Relaxed surfaces of CdMgS2 (R3m)

Miller indices refer to the conventional cell with roughly a = 3.8 Å, c = 20.2 Å. A slab's termination, or an adsorbate's site, needn't be the most stable one. Unless it was free, the lattice is the bulk crystal's, which may come from another functional.

A (11-20) slab (7 Cd, 7 Mg and 14 S atoms), relaxed in r2SCAN+rVV10:
28
Lattice="6.6944 0 0 2.2315 6.6244 0 0 0 25.975" pbc="T T F"
S 2.022 4.04 6.864
S 4.628 1.598 7.142
Cd 8.399 6.312 7.511
Mg 6.696 2.959 7.681
Mg 3.426 3.426 8.755
Cd 3.463 0.306 9.065
S 1.052 1.113 9.058
S 5.593 4.458 9.212
S 2.272 4.01 10.94
S 4.644 1.311 11.107
Mg 6.648 3.111 11.062
Cd 2.306 6.456 11.125
S 1.219 1.191 12.988
Mg 3.393 3.09 12.988
S 5.613 4.186 12.988
Cd 5.732 6.602 12.988
S 4.644 1.311 14.868
Mg 6.648 3.111 14.913
Cd 2.306 6.456 14.85
S 2.272 4.01 15.035
S 5.593 4.458 16.763
Cd 3.463 0.306 16.91
S 1.052 1.113 16.917
Mg 3.426 3.426 17.22
Mg 6.696 2.959 18.294
Cd 8.399 6.312 18.464
S 4.628 1.598 18.833
S 2.022 4.04 19.111

A (10-11) slab (5 Cd, 5 Mg and 10 S atoms), relaxed in r2SCAN+rVV10 with the first 8 atoms held:
20
Lattice="3.865 0 0 -1.9325 6.7177 0 0 0 29.3061" pbc="T T F"
Cd 1.933 0.537 11.81
S 0 4.857 12.214
S 1.933 2.209 13.791
Mg 0 4.207 14.586
Cd 0 1.093 15.111
S 1.933 5.413 15.515
S 0 2.765 17.092
Mg 1.933 4.763 17.887
S 1.933 1.259 7.258
Mg 0 2.839 8.197
Cd 1.933 6.671 8.254
S 1.933 4.314 8.79
S 0 1.691 10.579
Mg 1.933 3.679 11.154
Cd 1.933 1.624 18.325
S 0 5.938 18.895
S 1.933 3.106 20.565
Mg 0 5.337 21.256
Cd 0 1.657 21.361
S 1.933 6.232 22.421

A (02-21) slab (7 Cd, 7 Mg and 14 S atoms), relaxed in r2SCAN+rVV10 with the first 10 atoms held:
28
Lattice="3.865 0 0 -1.9325 13.2958 0 0 0 25.7889" pbc="T T F"
S 1.933 7.616 10.927
S 0 3.784 11.724
Cd 0 6.207 11.928
Mg 0 9.354 12.193
S 1.933 0.827 12.595
S 1.933 10.292 13.392
Cd 1.933 12.715 13.596
Mg 0 2.566 13.861
S 0 7.335 14.262
S 1.933 3.504 15.059
S 0 8.016 7.61
Mg 0 2.891 7.978
S 1.933 4.102 8.314
Cd 1.933 6.583 8.403
Mg 1.933 9.339 9.02
S 0 1.013 9.326
S 0 10.557 9.96
Cd 0 12.921 10.316
Mg 1.933 2.71 10.691
Cd 1.933 5.961 15.223
Mg 1.933 9.127 15.779
S 0 0.57 15.927
Cd 0 12.291 16.412
S 0 10.003 16.952
Mg 1.933 2.63 17.321
S 1.933 6.963 17.557
Cd 0 5.518 18.109
S 0 3.145 18.63

A (10-14) slab (12 Cd, 12 Mg and 24 S atoms), relaxed in r2SCAN+rVV10 with the first 22 atoms held:
48
Lattice="7.73 0 0 0 7.9875 0 0 0 31.0359" pbc="T T F"
Cd 0 3.724 12.742
Cd 3.865 3.724 12.742
Mg 1.933 0.226 13.754
Mg 5.798 0.226 13.754
S 0 6.065 13.855
S 3.865 6.065 13.855
S 0 1.708 14.101
S 3.865 1.708 14.101
Cd 1.933 5.595 15.518
Cd 5.798 5.595 15.518
Mg 0 2.096 16.529
Mg 3.865 2.096 16.529
S 1.933 7.936 16.631
S 5.798 7.936 16.631
S 1.933 3.578 16.877
S 5.798 3.578 16.877
Cd 0 7.465 18.294
Cd 3.865 7.465 18.294
Mg 1.933 3.966 19.305
Mg 5.798 3.966 19.305
S 0 1.818 19.407
S 3.865 1.818 19.407
Cd 0 7.827 8.075
S 0 2.164 8.236
S 3.865 2.684 8.227
S 0 5.517 8.411
S 3.865 6.443 8.476
Mg 2.317 4.655 8.609
Mg 5.413 4.655 8.609
Cd 2.036 1.866 9.854
Cd 5.694 1.866 9.854
Mg 3.865 6.525 10.937
S 1.934 4.21 11.1
S 5.796 4.21 11.1
Mg 0 6.221 11.052
S 1.857 7.866 11.281
S 5.873 7.866 11.281
S 3.865 5.449 19.544
S 0 5.461 19.629
Cd 2.086 1.283 21.161
Cd 5.644 1.283 21.161
Mg 0 6.638 21.737
Mg 3.865 5.839 21.968
S 2.265 3.66 22.097
S 5.465 3.66 22.097
Cd 0 3.626 22.536
S 2.029 7.358 22.637
S 5.701 7.358 22.637

A (10-11) slab (20 Cd, 20 Mg and 40 S atoms), relaxed in r2SCAN+rVV10 with the first 32 atoms held:
80
Lattice="7.73 0 0 -3.865 13.4355 0 0 0 29.3061" pbc="T T F"
Cd 1.933 0.537 11.81
Cd 5.798 0.537 11.81
Cd 0 7.255 11.81
Cd 3.865 7.255 11.81
S 0 4.857 12.214
S 3.865 4.857 12.214
S -1.933 11.575 12.214
S 1.933 11.575 12.214
S 1.933 2.209 13.791
S 5.798 2.209 13.791
S 0 8.926 13.791
S 3.865 8.926 13.791
Mg 0 4.207 14.586
Mg 3.865 4.207 14.586
Mg -1.933 10.925 14.586
Mg 1.933 10.925 14.586
Cd 0 1.093 15.111
Cd 3.865 1.093 15.111
Cd -1.933 7.811 15.111
Cd 1.933 7.811 15.111
S 1.933 5.413 15.515
S 5.798 5.413 15.515
S 0 12.131 15.515
S 3.865 12.131 15.515
S 0 2.765 17.092
S 3.865 2.765 17.092
S -1.933 9.482 17.092
S 1.933 9.482 17.092
Mg 1.933 4.763 17.887
Mg 5.798 4.763 17.887
Mg 0 11.481 17.887
Mg 3.865 11.481 17.887
S 1.283 1.038 6.984
S 5.148 1.038 6.984
S 0.649 7.756 6.984
S 4.514 7.756 6.984
Cd -1.278 6.584 7.971
Cd 2.587 6.584 7.971
Cd -0.655 13.302 7.971
Cd 3.21 13.302 7.971
Mg 0.399 2.835 8.307
Mg 4.264 2.835 8.307
Mg -2.332 9.553 8.307
Mg 1.533 9.553 8.307
S 2.316 4.264 8.778
S 6.181 4.264 8.778
S -0.383 10.982 8.778
S 3.482 10.982 8.778
S 0.022 1.684 10.575
S 3.887 1.684 10.575
S -1.954 8.401 10.575
S 1.911 8.401 10.575
Mg 1.973 3.672 11.163
Mg 5.838 3.672 11.163
Mg -0.041 10.39 11.163
Mg 3.824 10.39 11.163
Cd 1.971 1.59 18.332
Cd 5.836 1.59 18.332
Cd -0.038 8.308 18.332
Cd 3.827 8.308 18.332
S -0.021 5.902 18.955
S 3.845 5.902 18.955
S -1.912 12.62 18.955
S 1.953 12.62 18.955
S 2.438 2.873 20.651
S 6.303 2.873 20.651
S -0.505 9.591 20.651
S 3.36 9.591 20.651
Mg -0.565 5.225 21.296
Mg 3.3 5.225 21.296
Mg -1.368 11.943 21.296
Mg 2.497 11.943 21.296
Cd 0.496 1.482 21.484
Cd 4.361 1.482 21.484
Cd 1.436 8.2 21.484
Cd 5.301 8.2 21.484
S 1.379 6.031 22.501
S 5.244 6.031 22.501
S -3.312 12.749 22.501
S 0.553 12.749 22.501
